Relaxed surfaces of TiCrO5 (Cc)

Miller indices refer to the conventional cell with roughly a = 7.2 Å, b = 8.1 Å, c = 7.2 Å, beta = 116.0°. A slab's termination, or an adsorbate's site, needn't be the most stable one. Unless it was free, the lattice is the bulk crystal's, which may come from another functional.

A (11-1) slab (6 Cr, 30 O and 6 Ti atoms), relaxed in r2SCAN with the first 17 atoms held:
42
Lattice="5.4108 0 0 -2.5167 7.0618 0 0 0 29.7613" pbc="T T F"
O 3.953 2.516 12.282
O 1.097 6.854 12.547
O 1.531 1.327 13.191
O 2.981 4.857 13.189
O 0.199 4.368 13.306
Cr -1.29 3.697 13.403
Ti 1.441 5.677 14.196
Cr 1.246 0.751 14.701
O 5.15 0.119 14.796
O 3.873 3.086 14.902
O -0.155 6.643 14.96
O 1.756 4.678 15.55
O 1.428 1.957 15.79
Ti 2.773 3.225 16.587
O -1.476 4.741 17.214
O 3.595 2.017 17.479
O 1.513 3.552 18.123
O 4.015 0.589 7.303
O 2.892 2.764 8.283
O -1.087 6.379 8.264
O 0.19 2.366 8.395
Cr 4.104 1.635 8.452
Ti 1.448 3.445 9.438
Cr -1.302 5.691 9.649
O 2.581 5.023 9.711
O 3.878 0.872 9.94
O -0.133 4.532 9.877
O 1.715 2.51 10.808
O -1.104 6.831 10.861
Ti 2.803 0.921 11.514
O 0.183 0.058 18.075
O 0.316 6.529 18.059
Cr -1.197 5.938 18.265
Ti 3.993 0.832 18.939
Cr 1.229 2.87 19.591
O 2.269 1.627 19.719
O -0.316 2.334 19.67
O -1.341 5.366 19.807
O 1.678 6.966 20.444
O 1.514 3.931 20.822
Ti 2.613 5.516 21.146
O 3.147 5.715 22.65

A (22-1) slab (8 Cr, 40 O and 8 Ti atoms), relaxed in r2SCAN with the first 21 atoms held:
56
Lattice="5.4108 0 0 0.3961 12.8802 0 0 0 28.543" pbc="T T F"
O 1.116 4.853 11.96
O 3.891 0.471 12.693
O 1.456 7.471 12.758
Ti 1.46 3.135 13.032
O 4.444 6.024 13.143
O 1.843 11.968 13.081
O 1.775 1.693 13.9
O 5.275 3.735 14.108
O 2.652 4.295 14.163
Cr 1.623 8.133 14.246
Cr 4.159 4.915 14.317
Ti 3.188 12.834 14.302
O 3.112 8.789 14.413
O 0.483 9.286 14.492
O 4.01 11.377 14.664
O 1.375 6.994 15.397
O 3.953 1.115 15.462
Ti 4.354 9.658 15.736
O 4.341 5.612 15.785
O 1.928 12.548 15.847
O 4.669 8.217 16.604
O 1.444 7.6 7.409
Cr 1.542 8.112 8.875
O 3.007 8.87 9.095
O 0.297 9.171 9.182
O 1.358 6.814 9.953
O 3.977 1.087 10.125
Ti 4.286 9.257 10.54
O 1.692 12.202 10.474
O 4.439 7.666 11.15
O 2.802 10.037 11.489
Cr 4.137 1.671 11.566
Ti 0.48 6.382 11.586
O 5.507 10.384 11.575
Cr 1.583 11.183 11.648
O 0.246 2.324 11.749
O 2.998 2.857 11.85
O 2.707 10.199 16.742
Cr 4.187 1.887 16.889
Ti 5.475 6.45 16.947
O 5.514 10.824 16.861
O 0.241 2.615 17
Cr 1.63 11.409 16.985
O 3.009 2.994 17.139
O 1.221 5.243 17.416
O 4.072 0.772 18.115
Ti 1.458 3.543 18.412
O 1.863 12 18.502
O 4.516 6.395 18.587
O 1.721 2.056 19.337
Ti 2.624 0.431 19.398
O 5.316 4.019 19.459
O 2.665 4.578 19.528
Cr 4.185 5.204 19.738
O 3.547 12.863 20.853
O 4.334 5.799 21.167
